Relaxed structures from a DFT study of these cases:
- an O vacancy with added H near the interface of amorphous Al2O3 on amorphous InGa3Zn2O8
- an O vacancy near the interface of amorphous Al2O3 on amorphous InGa3Zn2O8

They can include metastable forms and reference structures, such as a clean host or a free molecule. Learned potentials proposed many of the starting structures, and made any amorphous part.

A periodic cell (Al52Ga30HIn10O157Zn20, charge +3), relaxed in r2SCAN:
270
Lattice="11 0 0 0 11 0 0 0 25.3497" pbc="T T T"
Ga 8.285 3.97 0.246
O 7.869 9.411 0.19
O 0.288 9.92 0.271
In 2.484 3.9 0.437
O 5.468 7.142 0.351
Zn 7.569 0.357 0.669
Zn 3.608 0.7 0.718
Ga 5.505 5.248 0.917
Ga 9.581 9.12 0.928
Ga 3.422 7.336 0.967
O 8.899 5.547 1.062
O 5.871 3.264 1.165
O 3.652 5.465 1.153
O 1.521 7.745 1.172
In 10.974 6.214 1.284
O 8.98 2.904 1.591
O 3.022 2.321 1.688
Zn 10.916 2.878 1.732
O 3.293 10.116 1.732
O 0.378 1.007 1.765
Zn 1.444 9.708 1.909
O 9.005 10.595 2.106
O 6.285 0.405 2.15
O 0.77 4.484 2.331
O 9.862 7.832 2.337
Ga 6.074 2.15 2.591
O 6.013 5.605 2.715
Zn 8.264 6.474 2.706
O 3.974 7.83 2.718
O 7.193 8.091 2.856
Ga 10.312 0.383 3.172
Zn 8.69 3.781 3.257
Ga 5.637 7.353 3.372
Ga 3.878 9.913 3.447
In 7.308 10.067 3.433
Ga 2.855 2.045 3.476
O 0.405 9.849 3.625
O 4.683 2.604 3.828
Zn 4.796 4.642 3.845
O 0.943 6.75 3.821
O 7.329 2.519 3.888
Ga 10.704 8.096 3.984
Ga 1.292 4.85 4.076
O 2.892 0.375 4.154
Zn 2.789 7.173 4.22
O 10.069 1.889 4.264
O 8.714 5.358 4.26
O 5.455 9.769 4.38
O 1.792 3 4.588
O 3.14 5.28 4.625
O 8.695 10.707 4.898
O 3 8.911 5.003
Ga 8.367 1.581 5.151
O 5.279 7.259 5.187
Zn 1.647 10.338 5.162
Ga 5.528 2.535 5.525
O 5.952 4.337 5.555
O 10.085 8.049 5.685
O 0.564 4.775 5.828
Zn 10.736 2.974 5.863
O 6.685 1.19 5.988
Ga 4.638 8.858 5.968
In 7.852 5.083 6.197
O 8.777 2.955 6.428
Zn 4.846 5.864 6.384
In 2.471 3.888 6.531
O 4.106 2.469 6.714
Zn 10.827 6.387 6.668
In 9.216 9.639 6.71
O 0.724 10.268 6.803
O 4.6 10.46 6.987
Ga 6.381 10.875 7.231
O 0.982 2.533 7.441
O 7.181 9.245 7.352
O 9.218 5.831 7.493
O 3.679 5.111 7.706
O 6.344 6.049 7.654
O 1.341 7.101 7.676
Zn 1.515 0.692 7.803
O 4.278 8.104 7.79
O 9.032 0.369 7.952
Ga 0.947 8.812 7.997
Ga 4.5 1.933 8.421
In 8.148 2.268 8.412
O 6.2 1.17 8.599
O 10.165 9.045 8.646
Zn 2.993 6.713 8.721
Ga 3.912 9.833 8.665
In 6.193 7.846 8.809
O 3.204 0.737 8.871
Ga 5.5 4.842 8.932
O 7.182 4.017 9.065
Ga 0.421 2.786 9.246
Zn 8.872 5.149 9.243
O 2.164 9.454 9.185
O 9.701 3.279 9.497
O 4.552 3.297 9.645
O 0.38 0.886 9.661
Ga 9.745 10.896 9.686
O 1.687 4.009 9.8
O 4.807 6.302 9.915
O 5.335 9.715 9.944
O 7.781 7.375 10.038
Ga 9.51 7.966 10.027
O 10.156 6.3 10.345
Zn 6.514 0.414 10.422
O 8.367 1.01 10.415
Zn 2.077 0.105 10.462
Ga 3.13 3.343 10.805
O 2.305 6.95 10.833
O 9.765 9.507 11.113
In 0.823 5.443 11.179
O 2.498 1.78 11.526
In 9.104 2.594 11.651
Zn 7.701 6.245 11.667
Ga 4.187 6.381 11.709
O 2.802 9.977 11.821
O 5.46 1.003 11.904
O 10.966 3.603 11.913
Zn 4.678 10.195 11.921
O 8.178 4.486 12.141
O 3.451 4.652 12.066
Ga 2.138 8.34 12.118
O 5.918 6.741 12.355
O 10.361 1.163 12.686
Ga 1.206 1.551 12.765
Ga 9.74 9.056 12.934
O 8.343 7.841 13.035
O 3.463 7.483 13.137
O 0.513 8.288 13.106
O 0.712 5.614 13.341
Ga 6.129 1.801 13.388
O 7.924 2.164 13.473
Ga 6.549 8.041 13.471
O 5.845 9.755 13.499
Al 0.05 4.032 13.625
O 5.868 3.605 13.786
Al 7.759 3.995 13.793
Zn 4.03 4.129 13.791
O 1.188 0.088 13.972
O 1.296 2.856 14.064
Al 0.697 7.006 14.354
Ga 10.413 0.652 14.482
O 9.566 3.978 14.575
O 9.553 9.996 14.6
O 7.447 5.504 14.802
Al 5.022 10.368 14.939
O 5.233 1.16 15.011
Al 3.724 7.543 14.985
O 3.473 9.465 14.955
O 4.143 5.687 15.114
O 5.735 7.548 15.132
O 2.064 6.849 15.414
O 10.303 7.186 15.38
Al 2.029 10.434 15.364
O 3.267 3.404 15.596
Al 5.832 5.635 15.631
Al 8.738 6.391 15.724
Al 1.56 2.527 15.844
O 10.684 1.816 15.95
Al 2.547 5.136 15.944
Al 9.956 8.867 16.034
O 2.428 0.989 16.092
O 0.663 9.555 16.145
Al 4.729 2.535 16.193
O 0.866 4.247 16.188
O 8.267 8.128 16.154
Al 9.929 3.524 16.328
O 5.8 3.96 16.514
O 5.618 9.76 16.517
Al 6.581 8.144 16.68
O 8.137 2.731 16.811
O 9 5.07 16.913
O 4.04 7.655 17.112
O 6.679 6.252 17.169
Al 7.349 4.305 17.314
H 6.39 10.789 17.267
O 2.848 10.132 17.539
O 2.708 5.254 17.696
Al 4.31 9.269 17.689
Al 8.127 1.348 17.769
O 4.436 1.734 17.77
O 1.656 2.509 17.875
Al 1.154 9.516 17.875
O 6.895 0.199 18.032
Al 2.694 0.947 17.953
O 10.325 3.377 18.195
Al 1.236 4.309 18.245
O 10.245 9.039 18.174
Al 2.926 6.891 18.259
O 1.462 7.862 18.357
O 6.754 8.433 18.438
O 0.952 0.169 18.594
O 9.507 0.796 18.571
Al 0.058 1.795 18.577
O 0.146 5.669 18.566
Al 9.506 4.967 18.934
Al 7.266 6.754 18.873
O 8.998 6.776 19.043
Al 10.762 7.341 18.99
O 7.584 4.574 19.054
O 4.651 9.464 19.402
Al 9.587 10.202 19.396
Al 4.901 1.57 19.485
Al 6.441 9.8 19.631
O 3.281 0.814 19.825
O 3.605 6.756 19.891
O 1.905 4.24 20.069
O 6.098 6.311 20.108
O 5.978 2.822 20.187
O 8.102 10.028 20.223
O 0.522 1.88 20.3
O 5.901 0.429 20.42
Al 1.09 0.156 20.492
Al 6.252 4.576 20.505
O 2.011 9.601 20.49
O 9.854 4.683 20.674
O 0.134 7.418 20.724
Al 2.981 5.421 20.842
Al 3.688 10.154 20.792
O 10.524 10.355 20.83
Al 5.043 7.46 20.993
O 6.3 8.758 21.246
Al 1.364 3.03 21.255
O 4.424 4.54 21.392
Al 6.719 1.658 21.542
Al 1.664 8.115 21.529
Al 0.101 5.767 21.57
O 3.668 8.47 21.825
O 8.361 2.371 21.938
O 1.886 6.286 21.93
Al 7.708 9.616 21.91
O 7.247 4.85 22.019
Al 8.925 4.227 22.114
O 1.157 0.342 22.281
O 2.74 2.459 22.269
O 0.511 4.017 22.413
O 4.01 10.974 22.446
Al 10.7 10.222 22.631
O 7.082 0.125 22.707
Al 4.209 3.343 22.663
O 5.681 2.379 22.831
O 9.818 5.956 22.833
O 5.172 6.707 22.762
O 9.162 9.08 22.756
O 0.844 8.811 23.039
Al 2.584 0.845 23.062
Al 6.605 5.845 23.338
Al 4.255 8.073 23.463
Al 5.457 10.92 23.508
Al 8.798 1.775 23.571
Al 9.324 7.471 23.556
O 10.089 0.584 23.896
O 9.328 3.608 23.921
O 7.601 7.188 23.93
O 5.502 9.221 24.04
Al 0.095 4.014 24.093
O 4.122 3.552 24.41
O 2.936 8.013 24.585
O 2.185 0.582 24.716
O 6.638 4.669 24.718
O 7.573 1.967 24.847
Al 5.76 2.622 24.75
Al 1.1 8.398 24.786
O 5.162 0.907 24.926
O 0.949 5.226 25.008
O 10.317 7.72 25.002
Al 6.656 8.266 25.021
O 0.604 2.647 25.1
Al 0.488 0.784 25.267

A periodic cell (Al52Ga30HIn10O157Zn20, charge +3), relaxed in r2SCAN:
270
Lattice="11 0 0 0 11 0 0 0 25.3497" pbc="T T T"
O 7.871 9.412 0.198
Ga 8.286 3.988 0.258
O 0.293 9.924 0.278
In 2.502 3.89 0.419
O 5.462 7.151 0.356
Zn 7.59 0.358 0.671
Zn 3.634 0.688 0.726
Ga 5.508 5.244 0.912
Ga 9.584 9.118 0.938
Ga 3.428 7.336 0.972
O 3.657 5.46 1.145
O 8.914 5.55 1.079
O 5.893 3.254 1.155
O 1.526 7.747 1.188
In 10.991 6.214 1.313
O 8.98 2.898 1.582
O 3.046 2.32 1.678
Zn 10.917 2.877 1.734
O 3.313 10.098 1.724
O 0.394 1.011 1.772
Zn 1.459 9.715 1.911
O 6.289 0.396 2.141
O 9.015 10.599 2.106
O 0.773 4.472 2.341
O 9.867 7.835 2.348
Ga 6.085 2.142 2.585
O 6.02 5.596 2.708
Zn 8.278 6.475 2.723
O 3.982 7.82 2.723
O 7.199 8.087 2.852
Ga 10.323 0.381 3.175
Zn 8.698 3.771 3.256
Ga 5.646 7.343 3.368
Ga 3.896 9.898 3.44
In 7.315 10.064 3.428
Ga 2.869 2.042 3.464
O 0.42 9.851 3.622
O 4.696 2.596 3.822
Zn 4.809 4.63 3.841
O 0.955 6.74 3.81
O 7.341 2.504 3.88
Ga 10.727 8.096 3.981
O 2.916 0.369 4.132
Ga 1.305 4.838 4.077
Zn 2.798 7.164 4.227
O 10.078 1.89 4.261
O 8.719 5.345 4.264
O 5.468 9.765 4.383
O 1.81 2.987 4.585
O 3.153 5.271 4.624
O 8.71 10.702 4.887
O 3.01 8.907 4.997
Ga 8.377 1.574 5.149
Zn 1.672 10.352 5.149
O 5.286 7.251 5.182
Ga 5.535 2.521 5.522
O 5.963 4.32 5.547
O 10.097 8.035 5.671
O 0.575 4.761 5.824
Zn 10.743 2.967 5.866
O 6.695 1.177 5.983
Ga 4.645 8.849 5.966
In 7.859 5.072 6.204
O 8.786 2.941 6.431
Zn 4.852 5.849 6.369
In 2.484 3.871 6.526
O 4.117 2.45 6.714
Zn 10.841 6.378 6.659
In 9.218 9.624 6.691
O 0.752 10.274 6.782
O 4.6 10.451 6.987
Ga 6.382 10.862 7.222
O 7.184 9.233 7.339
O 0.995 2.527 7.439
O 9.237 5.821 7.491
O 6.352 6.035 7.633
O 1.385 7.091 7.622
O 3.698 5.088 7.7
Zn 1.532 0.684 7.801
O 4.287 8.093 7.782
O 9.048 0.349 7.948
Ga 0.98 8.8 7.948
Ga 4.513 1.921 8.424
In 8.156 2.249 8.411
O 6.21 1.15 8.595
O 10.19 8.986 8.552
Zn 3.007 6.696 8.704
Ga 3.921 9.819 8.67
In 6.197 7.827 8.797
O 3.217 0.729 8.882
Ga 5.509 4.828 8.915
O 7.191 4.001 9.04
Ga 0.435 2.783 9.241
Zn 8.875 5.136 9.241
O 2.168 9.443 9.17
O 9.712 3.267 9.498
O 0.397 0.877 9.645
O 4.569 3.285 9.647
Ga 9.753 10.897 9.678
O 1.697 3.996 9.812
O 4.819 6.287 9.897
Ga 9.524 7.907 9.904
O 5.348 9.691 9.944
O 7.804 7.287 9.971
O 10.198 6.277 10.325
Zn 6.53 0.378 10.413
O 8.374 1.009 10.406
Zn 2.082 0.104 10.459
Ga 3.146 3.337 10.805
O 2.336 6.94 10.818
O 9.748 9.453 10.995
In 0.852 5.447 11.21
O 2.536 1.779 11.553
In 9.117 2.611 11.631
Zn 7.683 6.23 11.657
Ga 4.18 6.386 11.687
O 2.811 9.974 11.808
O 5.501 0.976 11.906
O 10.973 3.639 11.936
Zn 4.685 10.191 11.954
O 8.153 4.463 12.137
O 3.448 4.653 12.065
Ga 2.147 8.335 12.101
O 5.897 6.733 12.343
O 10.416 1.158 12.556
Ga 1.25 1.524 12.783
Ga 9.731 8.932 12.776
O 8.302 7.77 12.95
O 0.508 8.229 13.025
O 3.459 7.49 13.133
Ga 6.166 1.76 13.397
O 0.768 5.603 13.404
O 7.967 2.145 13.493
Ga 6.53 8.017 13.485
O 5.831 9.741 13.544
Al 0.055 4.04 13.645
O 5.885 3.561 13.795
Al 7.754 3.99 13.803
Zn 4.088 4.169 13.776
O 1.167 0.055 13.97
O 1.189 2.776 14.141
Ga 10.353 0.587 14.313
O 9.522 9.94 14.299
Al 0.653 7.037 14.374
O 9.563 4.037 14.577
O 7.406 5.501 14.799
O 5.215 1.152 14.996
Al 3.71 7.563 14.971
O 3.435 9.48 14.995
Al 5.012 10.357 14.997
O 4.122 5.683 15.126
O 5.665 7.549 15.124
O 10.219 7.282 15.331
O 2.042 6.891 15.426
Al 1.949 10.42 15.419
O 3.275 3.411 15.596
Al 5.816 5.618 15.677
Al 8.698 6.411 15.702
O 10.367 1.658 15.929
Al 1.652 2.578 15.88
Al 2.532 5.176 15.938
Al 9.69 9.053 15.904
O 2.346 0.989 16.122
O 8.123 8.086 16.08
Al 4.752 2.516 16.178
O 0.834 4.235 16.174
O 0.478 9.656 16.184
Al 9.92 3.645 16.325
H 7.606 10.335 16.425
O 5.802 3.934 16.53
O 5.638 9.805 16.587
O 8.537 10.564 16.557
Al 6.456 8.107 16.712
O 8.178 2.719 16.769
O 8.956 5.108 16.927
Al 8.96 1.206 16.989
O 4.064 7.687 17.148
O 6.594 6.26 17.196
Al 7.358 4.18 17.354
O 2.775 10.122 17.54
O 4.429 1.698 17.736
O 2.675 5.283 17.689
Al 4.285 9.326 17.706
O 1.643 2.537 17.893
Al 1.038 9.529 17.914
Al 2.652 0.934 17.984
O 10.348 3.418 18.185
Al 1.218 4.347 18.282
Al 2.914 6.925 18.267
O 1.45 7.875 18.358
O 10.283 9.075 18.403
O 6.72 8.424 18.46
O 9.497 0.904 18.621
O 0.124 5.702 18.595
O 0.951 0.221 18.66
Al 0.051 1.858 18.713
Al 7.237 6.723 18.869
Al 9.485 4.999 18.962
Al 10.729 7.386 19.037
O 7.556 4.583 19.071
O 8.965 6.779 19.071
Al 4.914 1.576 19.437
Al 9.537 10.306 19.435
O 4.597 9.425 19.451
Al 6.387 9.655 19.729
O 3.322 0.796 19.825
O 3.581 6.757 19.907
O 6.096 0.445 20.113
O 1.902 4.254 20.088
O 6.076 6.32 20.132
O 5.899 2.841 20.224
O 8.077 9.897 20.209
O 0.535 1.915 20.395
Al 6.223 4.584 20.52
O 1.927 9.601 20.517
Al 1.025 0.165 20.553
O 9.848 4.682 20.695
O 0.107 7.412 20.774
Al 3.602 10.128 20.795
Al 2.963 5.436 20.87
O 10.423 10.483 20.918
Al 4.993 7.439 21.018
Al 1.397 3.064 21.308
O 6.25 8.743 21.319
O 4.409 4.569 21.423
Al 6.756 1.65 21.458
Al 0.087 5.768 21.6
Al 1.626 8.11 21.566
O 3.617 8.469 21.846
O 8.368 2.383 21.939
Al 7.722 9.582 21.915
O 7.226 4.854 22.032
O 1.872 6.29 21.963
Al 8.903 4.234 22.124
O 1.176 0.321 22.33
O 2.76 2.457 22.292
O 0.527 4.044 22.444
O 4.033 10.983 22.398
O 7.053 0.114 22.606
Al 4.245 3.328 22.653
Al 10.68 10.236 22.684
O 5.701 2.337 22.803
O 5.146 6.715 22.787
O 9.154 9.078 22.801
O 9.8 5.947 22.863
Al 2.611 0.842 23.075
O 0.819 8.81 23.068
Al 6.589 5.858 23.347
Al 4.244 8.093 23.478
Al 5.47 10.936 23.474
Al 8.815 1.8 23.573
Al 9.318 7.466 23.586
O 10.089 0.598 23.922
O 9.328 3.611 23.935
O 7.587 7.198 23.938
O 5.497 9.242 24.044
Al 0.092 4.032 24.116
O 4.158 3.548 24.401
O 2.929 8.025 24.6
O 2.207 0.587 24.73
Al 5.776 2.602 24.739
O 6.652 4.683 24.726
O 7.573 1.941 24.83
Al 1.096 8.397 24.806
O 5.16 0.899 24.905
O 0.957 5.234 25.029
O 10.315 7.716 25.027
Al 6.646 8.28 25.027
O 0.617 2.654 25.103
Al 0.506 0.79 25.276

A periodic cell (Al52Ga30HIn10O157Zn20, charge +1), relaxed in r2SCAN:
270
Lattice="11 0 0 0 11 0 0 0 25.3497" pbc="T T T"
O 7.873 9.408 0.201
Ga 8.324 3.954 0.286
O 0.285 9.938 0.287
In 2.506 3.92 0.443
O 5.568 7.206 0.595
Zn 7.534 0.344 0.679
Zn 3.596 0.69 0.689
Ga 9.588 9.125 0.929
Ga 5.531 5.26 0.961
Ga 3.457 7.373 0.974
O 3.678 5.495 1.127
O 8.959 5.518 1.117
O 5.822 3.232 1.202
O 1.539 7.763 1.168
In 0.012 6.23 1.261
O 8.986 2.867 1.628
O 3.013 2.304 1.668
Zn 10.925 2.894 1.712
O 3.301 10.09 1.696
O 0.364 1.019 1.778
Zn 1.444 9.717 1.911
O 8.989 10.582 2.134
O 6.285 0.374 2.189
O 0.826 4.476 2.284
O 9.87 7.822 2.306
Ga 6.048 2.121 2.621
O 6.009 5.551 2.778
Zn 8.308 6.41 2.772
O 3.954 7.816 2.755
O 7.259 8.024 3.01
Ga 10.289 0.4 3.175
Zn 8.722 3.666 3.33
Ga 5.639 7.324 3.359
Ga 3.868 9.857 3.419
Ga 2.841 2.025 3.453
In 7.313 10.028 3.474
O 0.384 9.852 3.598
O 0.929 6.723 3.785
O 7.284 2.469 3.948
O 4.655 2.571 3.856
Zn 4.798 4.615 3.922
Ga 10.699 8.09 3.952
O 2.892 0.344 4.102
Ga 1.266 4.816 4.052
O 9.998 1.899 4.277
O 8.698 5.255 4.321
Zn 2.767 7.135 4.265
O 5.436 9.707 4.36
O 1.762 2.962 4.557
O 3.104 5.233 4.664
O 8.686 10.691 4.95
O 2.956 8.896 4.989
Zn 1.635 10.353 5.118
Ga 8.3 1.523 5.216
O 5.205 7.189 5.169
Ga 5.468 2.459 5.569
O 5.891 4.266 5.632
O 9.995 8.001 5.602
O 0.495 4.726 5.774
Zn 10.661 2.96 5.891
Ga 4.608 8.807 5.944
O 6.62 1.121 6.068
In 7.798 4.974 6.243
O 8.735 2.823 6.539
In 2.434 3.899 6.502
Zn 4.792 5.875 6.455
Zn 10.722 6.356 6.581
O 4.016 2.431 6.722
O 0.598 10.246 6.686
In 9.164 9.608 6.758
O 4.497 10.405 6.937
O 7.102 9.182 7.213
Ga 6.261 10.794 7.328
O 0.957 2.539 7.426
O 1.422 6.981 7.368
O 9.225 5.647 7.519
Zn 1.419 0.63 7.724
O 6.327 5.978 7.682
O 4.229 7.99 7.736
Ga 0.921 8.668 7.723
O 3.65 5.06 7.78
O 8.968 0.191 8.254
O 10.161 8.535 8.297
Ga 4.382 1.891 8.436
In 8.034 2.116 8.535
Ga 3.831 9.742 8.616
O 6.069 1.125 8.657
Zn 2.857 6.664 8.743
O 3.103 0.667 8.836
In 6.169 7.823 8.754
O 2.054 9.36 8.946
Ga 5.435 4.794 8.961
O 7.103 3.927 9.098
Ga 0.379 2.744 9.211
Zn 8.778 4.989 9.251
O 0.358 0.864 9.519
O 9.651 3.15 9.601
O 5.407 9.659 9.63
O 4.466 3.249 9.673
Ga 9.474 7.83 9.796
O 1.579 3.955 9.925
O 4.847 6.285 9.984
O 7.728 7.389 10.015
Ga 9.683 0.082 10.091
Zn 1.877 10.953 10.303
Zn 6.208 0.206 10.526
O 9.902 6.16 10.493
O 8.063 1.021 10.582
O 2.016 6.846 10.672
Ga 3.082 3.341 10.873
O 9.869 9.357 10.858
In 0.626 5.336 11.262
O 2.901 9.783 11.369
O 2.437 1.748 11.554
Zn 7.931 6.289 11.685
In 9.072 2.491 11.777
Ga 4.502 6.369 11.792
Ga 2.197 8.224 11.908
O 10.37 0.698 12.023
O 5.242 0.889 12.1
O 3.655 4.648 12.08
O 10.905 3.449 12.171
O 8.162 4.393 12.218
Zn 3.493 0.21 12.512
O 6.165 6.845 12.474
Ga 0.921 1.481 12.681
Ga 9.952 9.092 12.686
O 3.561 7.484 12.988
O 8.563 7.917 12.988
O 0.623 8.286 13.041
Ga 6.141 1.737 13.416
O 0.545 5.602 13.36
O 1.803 0.015 13.552
O 7.965 1.569 13.565
Ga 6.834 8.176 13.592
Zn 4.255 4.186 13.794
O 6.107 3.538 13.865
Al 7.821 4.201 13.914
Al 0.093 3.989 13.95
O 1.099 2.548 14.126
O 6.643 10.023 14.084
Al 0.688 7.026 14.335
O 9.751 10.045 14.434
H 10.483 10.69 14.416
O 9.437 3.802 14.675
O 7.532 5.718 14.817
Ga 8.103 0.252 14.947
Al 3.824 7.615 14.869
O 3.693 9.546 14.854
O 5.263 1.237 15.057
O 4.27 5.781 15.053
O 5.817 7.702 15.147
Al 5.238 10.433 15.129
Al 2.171 10.534 15.187
O 2.157 6.912 15.259
O 3.339 3.479 15.429
O 10.373 7.231 15.487
O 0.896 4.354 15.739
Al 5.918 5.857 15.711
Al 2.571 5.168 15.81
Al 1.476 2.518 15.873
Al 8.749 6.524 15.907
O 0.798 9.647 16.001
O 2.441 1.031 16.054
Al 4.797 2.708 16.134
O 8.361 8.333 16.108
Al 10.1 8.93 16.12
O 10.783 1.945 16.409
Al 9.793 3.439 16.471
O 5.866 4.163 16.518
O 5.664 9.802 16.698
Al 6.713 8.346 16.757
O 8.108 2.739 17.009
O 8.991 5.09 16.96
O 4.055 7.675 17.099
O 6.837 6.489 17.164
Al 7.37 4.285 17.44
Al 8.007 1.051 17.459
O 2.981 10.232 17.522
O 2.644 5.281 17.57
O 4.489 1.972 17.666
Al 4.349 9.267 17.739
Al 1.281 9.658 17.748
O 1.773 2.666 17.806
Al 2.821 1.1 17.902
O 10.299 9.125 18.06
Al 2.875 6.908 18.158
Al 0.024 1.806 18.303
O 10.428 3.544 18.274
O 1.51 8.009 18.283
O 6.641 0.517 18.418
O 9.447 0.769 18.431
Al 1.285 4.339 18.387
O 1.026 0.235 18.522
O 0.248 5.79 18.549
O 6.942 8.563 18.525
Al 9.598 5.085 18.939
Al 7.342 6.829 18.948
O 9.096 6.89 19.022
Al 10.864 7.462 18.976
O 7.578 4.788 19.11
Al 5.281 1.53 19.225
Al 9.595 10.281 19.348
O 4.712 9.336 19.488
O 3.511 0.937 19.636
Al 6.529 9.992 19.614
O 3.54 6.786 19.785
O 0.566 1.93 20.138
O 1.935 4.31 20.116
O 6.051 6.428 20.106
O 6.119 2.835 20.188
O 8.152 10.204 20.299
Al 1.097 0.217 20.419
Al 6.241 4.652 20.549
O 5.714 0.384 20.65
Al 4.972 7.783 20.622
O 2.216 9.8 20.576
O 9.888 4.803 20.673
O 0.278 7.511 20.701
O 10.611 10.3 20.744
Al 3.89 10.523 20.726
Al 3.033 5.499 20.872
Al 1.351 3.022 21.221
O 6.359 8.798 21.271
O 4.468 4.568 21.363
Al 1.814 8.221 21.536
Al 6.712 1.707 21.578
Al 0.162 5.849 21.576
O 3.717 8.316 21.837
Al 7.723 9.669 21.94
O 8.384 2.397 21.965
O 7.296 4.9 22.032
O 1.92 6.311 21.973
Al 8.98 4.253 22.107
O 1.08 0.501 22.23
O 2.754 2.489 22.241
O 0.466 3.984 22.39
O 3.968 10.984 22.521
Al 10.729 10.258 22.581
Al 4.222 3.381 22.66
O 9.202 9.108 22.739
O 7.105 0.161 22.785
O 9.882 6.01 22.835
O 5.71 2.454 22.864
O 0.924 8.911 23.031
Al 2.536 0.88 23.051
O 5.115 6.477 23.197
Al 6.657 5.806 23.419
Al 4.289 7.959 23.456
Al 5.45 10.874 23.533
Al 8.784 1.778 23.59
Al 9.347 7.504 23.557
O 10.081 0.589 23.905
O 9.333 3.639 23.947
O 7.652 7.174 23.978
O 5.514 9.17 24.035
Al 0.108 4.01 24.084
O 4.108 3.515 24.421
O 2.972 8.056 24.602
O 2.153 0.584 24.703
Al 5.758 2.618 24.778
O 6.696 4.648 24.813
Al 1.141 8.444 24.779
O 5.192 0.883 24.946
O 7.584 1.978 24.889
O 0.974 5.222 24.985
O 10.362 7.747 24.982
Al 6.665 8.243 25.039
O 0.593 2.648 25.104
Al 0.464 0.791 25.27
